Relaxed structures: amorphous Nb36Al34Hf30 oxide

A learned potential made each cell by melting and quenching, and DFT then relaxed it at 0 K.

A cell of the glass, with its volume free (Al12Hf10Nb12O68), relaxed in r2SCAN+rVV10:
102
Lattice="10.8632 0 0 0 10.8632 0 0 0 10.8632" pbc="T T T"
O 6.046 8.633 0.015
O 4.533 0.159 0.106
O 1.769 9.509 0.356
O 5.714 5.808 0.614
Al 7.47 5.797 0.776
Nb 10.812 10.632 0.766
Al 5.589 1.326 0.887
O 8.107 7.43 0.887
Hf 4.642 7.543 0.88
O 10.12 5.357 1.018
Al 4.762 4.331 1.071
O 8.776 10.226 1.192
O 1.268 7.323 1.413
Nb 1.251 5.392 1.496
O 4.654 2.602 1.615
O 9.982 1.28 1.83
Hf 9.666 3.327 1.762
O 3.249 5.167 1.786
O 7.827 4.485 1.887
O 3.694 9.032 2.011
Al 1.881 8.887 2.135
O 6.544 0.603 2.178
O 0.765 3.72 2.354
O 0.516 9.998 2.416
Nb 8.262 0.45 2.819
O 5.518 4.472 2.899
O 4.766 6.989 2.859
O 8.225 2.357 3.018
Al 4.657 2.761 3.36
O 7.481 9.5 3.422
Al 4.11 5.456 3.457
O 9.536 4.236 3.635
Al 4.024 8.372 3.647
O 1.137 5.858 3.709
O 3.72 1.262 3.768
Nb 7.398 4.073 3.814
O 2.258 8.262 3.872
O 3.519 3.847 4.245
O 6.111 2.633 4.338
Nb 0.4 4.261 4.499
O 7.297 5.834 4.522
O 8.628 0.322 4.826
O 1.082 2.489 4.778
O 5.167 8.815 4.848
O 3.793 6.182 5.089
Nb 6.793 9.611 5.109
Nb 2.702 1.634 5.209
Hf 1.84 6.956 5.398
O 2.033 10.849 5.61
O 5.982 0.319 5.72
O 8.014 3.328 5.796
O 10.212 4.779 5.886
Al 3.782 4.524 5.969
O 1.846 4.866 6.074
O 7.688 8.201 6.143
O 5.675 4.546 6.209
Hf 6.365 2.208 6.335
O 0.216 7.787 6.324
O 3.936 2.557 6.416
Nb 6.67 6.147 6.37
Al 9.256 0.602 6.472
O 2.786 8.383 6.507
O 10.247 1.996 6.985
Al 9.388 3.649 6.98
Hf 1.14 9.687 6.973
O 9.946 9.912 7.025
O 8.246 5.939 7.306
O 7.785 1.036 7.378
O 5.441 7.076 7.426
Hf 9.296 7.784 7.385
O 3.655 4.837 7.757
Al 1.743 4.821 7.938
O 1.312 0.477 8.191
O 10.811 4.31 8.219
Hf 3.643 7.633 8.184
O 5.971 2.621 8.28
O 1.879 6.56 8.271
O 2.02 3.172 8.637
O 8.676 3.293 8.627
Nb 4.1 3.09 8.691
O 1.781 8.996 8.769
O 4.258 9.491 8.808
O 3.724 1.318 8.924
Hf 0.267 2.118 8.936
O 8.247 8.418 8.931
O 10.29 6.811 9.138
Nb 7.824 1.658 9.294
O 9.496 0.922 9.726
Hf 2.631 10.713 9.729
O 7.098 10.625 9.767
Nb 9.873 4.995 9.853
Al 5.488 10.013 9.909
O 8.094 5.271 10.101
Hf 1.13 7.603 10.11
O 4.314 3.858 10.306
O 3.328 7.367 10.279
O 1.289 5.425 10.489
O 10.357 3.234 10.629
O 10.268 9.031 10.568
O 1.113 1.016 10.652
Nb 8.168 8.932 10.697
O 6.888 2.169 10.832

A cell of the glass, with its volume free (Al10Hf10Nb12O65), relaxed in r2SCAN+rVV10:
97
Lattice="10.6633 0 0 0 10.6633 0 0 0 10.6633" pbc="T T T"
O 7.581 0.908 0.085
O 2.309 6.587 0.172
O 4.315 4.687 0.425
Hf 1.269 8.325 0.565
O 5.764 2.528 0.733
O 5.451 7.013 0.713
Hf 8.545 9.781 0.656
O 5.072 10.338 0.821
O 10.081 8.656 0.952
O 1.668 2.308 1.095
Al 3.766 6.318 1.111
O 9.566 5.677 1.394
Nb 5.571 8.804 1.705
Hf 7.647 2.102 1.765
O 1.937 10.163 1.806
O 3.709 8.052 1.878
O 8.845 0.443 2.157
Hf 4.968 3.777 2.15
O 9.343 3.001 2.289
O 7.047 4.138 2.287
O 7.443 8.932 2.306
O 1.386 7.803 2.547
O 3.511 5.322 2.566
O 3.737 2.235 2.836
Nb 1.796 1.847 2.863
Hf 8.814 4.735 3.015
O 6.204 1.589 3.214
Nb 2.533 9.106 3.204
O 4.567 9.812 3.354
O 5.944 7.652 3.604
O 1.359 3.422 3.667
Al 9.362 0.334 3.798
O 0.385 0.816 3.91
Al 7.669 8.153 3.944
Al 2.663 5.695 3.995
O 5.312 4.358 4.122
O 8.434 6.501 4.146
O 2.715 0.449 4.221
Nb 4.777 0.903 4.205
O 0.961 6.048 4.498
O 3.157 7.331 4.473
O 8.949 9.414 4.456
O 8.497 1.43 4.794
O 9.712 4.266 4.887
Al 4.871 7.457 4.921
O 1.295 9.035 5.001
O 2.841 4.594 5.4
O 4.192 2.234 5.547
Nb 0.746 4.112 5.585
O 5.84 0.229 5.678
Hf 1.269 0.443 5.824
Nb 4.773 4.024 5.817
Al 8.435 6.559 5.937
Nb 1.107 7.365 5.852
O 7.456 8.072 5.88
O 4.934 6.11 6.101
O 0.984 2.406 6.241
O 6.726 3.342 6.158
O 4.684 8.612 6.233
Al 8.92 9.258 6.263
Hf 7.426 1.476 6.351
O 9.92 7.619 6.391
O 10.291 10.408 6.75
O 2.804 10.395 6.863
O 0.761 5.379 7.036
Al 6.018 9.495 7.029
O 7.977 5.384 7.118
O 2.405 7.367 7.236
O 7.698 10.207 7.221
Al 4.35 7.238 7.381
O 8.887 2.225 7.589
O 5.155 4.095 7.787
Nb 7.208 3.979 8.133
O 5.952 7.915 8.14
O 1.335 1.075 8.476
O 6.556 2.128 8.508
O 5.03 10.348 8.466
Nb 9.952 0.957 8.569
Nb 3.096 10.6 8.67
O 2.82 4.094 8.943
Hf 1.875 5.951 8.878
O 3.976 6.372 8.872
Al 4.496 4.707 9.32
O 8.578 4.227 9.544
O 6.307 5.2 9.498
O 9.425 10.134 9.458
O 8.357 6.906 9.628
O 0.258 7.026 9.58
O 3.553 1.518 9.695
Nb 6.555 7.142 9.722
O 2.333 9.279 9.692
Hf 1.642 2.669 9.822
O 0.6 4.511 9.815
Hf 5.704 1.083 10.019
O 10.32 2.08 9.953
Nb 9.714 5.581 10.227
O 6.856 8.852 10.594

A cell of the glass, with its volume free (Al12Hf10Nb12O68), relaxed in r2SCAN+rVV10:
102
Lattice="10.7977 0 0 0 10.7977 0 0 0 10.7977" pbc="T T T"
O 3.352 2.805 0.126
O 9.885 4.528 0.085
O 1.256 7.769 0.243
Nb 3.099 6.772 0.263
O 7.246 8.583 0.278
Al 1.51 2.538 0.377
O 4.213 8.348 0.436
Hf 7.926 4.219 0.538
O 6.402 2.845 0.562
O 9.574 7.3 0.578
O 5.01 0.108 0.662
Al 7.759 10.29 0.692
Nb 0.138 0.083 0.896
O 4.276 5.636 1.127
O 10.642 1.933 1.173
O 1.871 5.893 1.54
O 9.336 10.12 1.5
Al 7.966 7.523 1.559
Nb 0.228 6.91 1.823
O 7.475 5.754 1.873
Nb 4.987 9.282 1.896
O 1.468 3.381 1.993
O 8.66 3.146 2.084
O 1.406 10.394 2.09
O 6.817 10.384 2.254
Hf 3.243 4.391 2.499
O 6.225 7.88 2.493
Nb 10.348 3.274 2.797
O 10.343 5.386 2.795
O 3.986 10.542 2.909
O 4.232 2.749 3.002
Al 6.185 6.205 3.042
O 9.056 7.625 3.017
O 3.519 8.127 3.059
O 0.719 8.077 3.187
O 4.688 5.591 3.613
Hf 2.23 9.656 3.814
Al 7.254 10.768 3.948
O 10.487 1.942 4.009
O 2.227 5.133 4.011
Al 9.001 5.978 4.029
Hf 4.624 1.267 4.203
O 6.795 1.744 4.205
Al 9.942 8.707 4.242
O 7.264 6.222 4.434
O 8.996 4.225 4.464
O 8.777 10.142 4.544
Hf 3.23 6.703 4.586
O 2.766 0.583 4.848
O 5.746 10.347 4.808
O 0.404 9.872 4.857
O 9.919 7.038 5.289
Hf 7.558 3.173 5.404
O 2.534 8.48 5.494
Hf 10.194 0.666 5.685
Al 6.522 6.47 6.034
O 6.643 8.244 6.015
O 4.616 6.621 6.095
O 4.505 1.866 6.157
O 8.868 2.06 6.286
O 6.42 4.664 6.269
O 1.854 6.194 6.352
O 1.013 1.696 6.482
Nb 5.816 9.683 6.746
Nb 2.681 0.996 6.799
Nb 0.116 6.339 6.85
O 3.873 10.065 6.999
O 7.133 0.046 7.169
O 10.214 4.555 7.187
Al 2.269 8.907 7.24
O 6.778 2.639 7.427
O 3.152 4.417 7.53
O 9.807 0.077 7.591
O 7.541 6.392 7.584
O 0.486 8.132 7.577
Al 5.061 2.249 7.803
Nb 3.651 6.171 7.759
O 1.651 10.465 7.852
Hf 8.247 1.333 8.342
O 3.22 2.035 8.296
Hf 6.688 4.593 8.338
O 2.902 7.778 8.449
O 5.867 8.776 8.536
O 5.308 6.194 8.615
Al 0.345 0.47 8.802
O 10.21 2.065 8.915
O 0.005 6.058 8.894
O 8.726 8.259 8.875
O 5.515 1.062 9.051
O 5.021 3.578 9.078
Nb 10.319 4.009 9.101
O 8.253 3.55 9.242
Al 3.111 3.696 9.201
Nb 7.07 7.547 9.182
Hf 10.572 7.977 9.554
O 1.309 3.606 9.705
O 2.976 5.528 9.678
O 10.656 9.948 9.96
O 7.972 0.556 10.149
O 7.222 5.777 10.109
O 1.368 0.97 10.307
Nb 5.054 1.786 10.684

A cell of the glass, with its volume free (Al12Hf10Nb12O68), relaxed in r2SCAN+rVV10:
102
Lattice="10.967 0 0 0 10.967 0 0 0 10.967" pbc="T T T"
O 4.912 2.45 0.081
O 0.379 8.469 0.425
O 7.757 2.056 0.543
O 1.888 3.023 0.68
O 1.811 6.013 0.698
O 2.946 8.374 0.669
O 2.053 0.152 0.835
O 6.576 4.62 0.756
Nb 4.881 8.153 0.761
Nb 9.611 7.723 0.895
Al 6.354 2.899 1.033
Al 3.525 2.583 1.203
O 6.279 7.12 1.298
Nb 8.224 0.185 1.452
O 8.589 9.262 1.52
Al 1.804 4.637 1.816
Al 1.559 7.583 1.767
Al 7.032 5.756 2.027
O 3.513 4.119 2.152
O 9.626 0.94 2.315
O 3.802 1.293 2.331
O 8.593 6.464 2.257
O 6.686 0.42 2.447
O 10.817 7.26 2.385
O 5.855 2.937 2.679
O 0.403 3.92 2.683
O 4.805 8.928 2.66
O 1.858 9.142 2.836
Nb 2.268 10.955 2.761
O 2.035 6.229 3.044
O 0.964 1.059 3.401
Nb 10.412 2.482 3.417
Al 4.746 4.217 3.416
O 6.134 5.411 3.475
O 8.671 3.122 3.639
Hf 5.365 1.327 3.874
Hf 9.627 6.798 4.011
O 3.644 10.941 4.254
Nb 4.694 9.316 4.525
O 4.467 2.962 4.711
O 3.937 5.3 4.672
O 10.323 8.599 4.67
O 7.911 7.919 4.756
O 8.409 5.358 4.912
Nb 2.076 5.859 4.856
O 6.019 10.476 5.048
O 0.05 5.747 5.074
O 10.729 2.619 5.209
Al 7.769 3.551 5.151
O 6.818 1.984 5.34
Hf 6.638 6.433 5.284
O 5.057 7.667 5.326
O 8.686 0.047 5.471
O 1.821 4.145 5.72
Nb 9.011 9.277 5.767
O 2.209 7.344 5.889
Al 4.516 4.253 6.076
O 6.333 4.5 6.146
O 3.577 9.413 6.341
O 2.172 0.965 6.477
Hf 10.594 4.242 6.47
Al 2.169 2.696 6.663
O 8.67 3.506 6.721
Hf 7.152 0.74 6.91
O 4.125 5.754 7.123
O 3.821 3.099 7.191
O 7.282 6.802 7.186
O 10.1 9.124 7.301
Nb 3.504 7.429 7.452
O 7.532 9.674 7.508
Nb 3.325 10.895 7.48
O 5.051 0.641 7.601
O 0.823 3.114 7.739
O 9.792 5.545 7.838
O 8.988 0.802 8.019
Hf 7.602 4.92 7.965
O 5.035 8.158 8.175
O 6.827 2.053 8.547
Hf 6.902 8.171 8.809
O 2.381 7.004 8.875
O 2.858 9.749 8.878
Nb 9.526 10.069 8.876
Hf 4.704 2.655 8.962
O 5.833 4.358 8.977
O 2.795 1.585 9.109
O 8.711 4.047 9.529
Al 10.105 5.173 9.531
O 0.231 10.419 9.468
O 3.228 4.089 9.642
O 7.154 6.367 9.613
Hf 8.623 2.038 9.655
Nb 1.4 2.877 9.733
O 0.817 4.742 9.735
O 8.774 8.576 9.797
O 10.667 2.203 10.044
Al 2.627 5.726 10.103
Al 5.844 5.482 10.349
O 8.65 0.09 10.459
O 5.811 9.093 10.479
Hf 1.762 9.689 10.538
O 4.376 6.398 10.679
O 9.695 6.285 10.768

A cell of the glass, with its volume free (Al10Hf10Nb12O65), relaxed in r2SCAN+rVV10:
97
Lattice="10.3217 0 0 0 10.3217 0 0 0 10.3217" pbc="T T T"
O 4.967 9.424 0.115
Al 1.508 0.635 0.152
O 4.187 4.586 0.263
O 6.872 3.852 0.383
O 10.155 0.209 0.746
O 5.451 1.894 0.734
Nb 7.703 5.608 0.724
Al 4.2 0.611 0.84
O 0.747 3.107 0.771
O 8.125 9.27 0.804
Hf 8.393 1.014 1.097
Nb 3.438 5.866 1.413
O 2.49 1.008 1.616
O 10.146 8.014 1.655
Al 5.651 3.403 1.821
O 1.504 5.45 2.118
O 2.571 7.828 2.081
O 8.973 4.466 2.238
O 6.523 5.05 2.442
O 4.708 6.594 2.418
O 8.1 6.749 2.372
Nb 0.36 3.719 2.45
Al 1.044 7.142 2.515
O 6.393 8.352 2.521
O 9.365 1.98 2.602
O 4.023 4.036 2.606
O 4.405 10.227 2.566
Nb 8.49 8.613 2.658
O 7.453 0.162 2.788
O 6.748 2.683 3.124
Al 3.322 8.929 3.197
Al 2.571 1.298 3.356
Al 5.847 9.76 3.464
O 1.408 2.65 3.589
Al 7.76 4.074 3.567
Nb 6.335 6.758 3.709
O 9.647 9.832 3.821
O 2.115 10.005 4.022
O 0.613 7.616 4.098
Hf 8.39 1.173 4.36
O 3.865 1.963 4.374
O 4.576 8.415 4.363
O 0.218 4.83 4.476
O 7.752 8.203 4.456
Hf 3.729 4.066 4.578
O 7.577 5.451 4.695
O 5.088 5.627 4.831
O 2.747 5.918 4.823
O 6.232 0.423 4.91
O 8.652 3.102 4.899
Nb 0.62 9.441 5.284
O 0.117 1.3 5.534
Nb 0.274 3.336 5.747
Hf 0.967 6.354 5.729
O 5.362 3.457 5.84
O 2.1 3.557 5.828
O 6.187 7.325 5.942
Nb 5.152 1.565 6
Hf 4.044 7.14 6.022
O 2.16 8.256 5.957
O 8.469 0.006 6.184
O 9.896 7.996 6.181
Hf 6.586 5.278 6.508
Hf 7.868 8.355 6.621
O 3.632 1.011 6.883
O 0.073 5.104 7.111
O 0.977 9.964 7.198
O 2.43 6.366 7.373
O 8.08 6.431 7.399
O 6.313 1.436 7.501
O 9.796 2.854 7.489
O 4.885 5.787 7.529
Hf 9.677 0.834 7.678
O 4.064 8.397 7.807
O 7.103 3.976 7.994
Hf 2.045 8.339 8.126
O 2.226 3.311 8.248
Al 3.273 1.91 8.339
O 6.629 8.573 8.264
Al 9.448 6.04 8.458
O 4.609 3.073 8.578
O 9.014 9.469 8.596
Hf 3.4 4.977 8.736
O 0.332 7.377 8.665
O 0.678 1.554 9.147
Nb 6.461 2.675 9.069
Nb 0.501 3.607 9.193
Nb 5.277 8.023 9.357
O 8.088 1.624 9.513
O 9.185 4.609 9.588
O 3.169 0.84 9.664
O 1.523 5.11 9.668
O 3.541 6.875 9.915
O 1.437 9.214 9.878
O 8.79 6.918 10.054
Nb 9.829 8.644 10.071
O 6.278 6.539 10.314
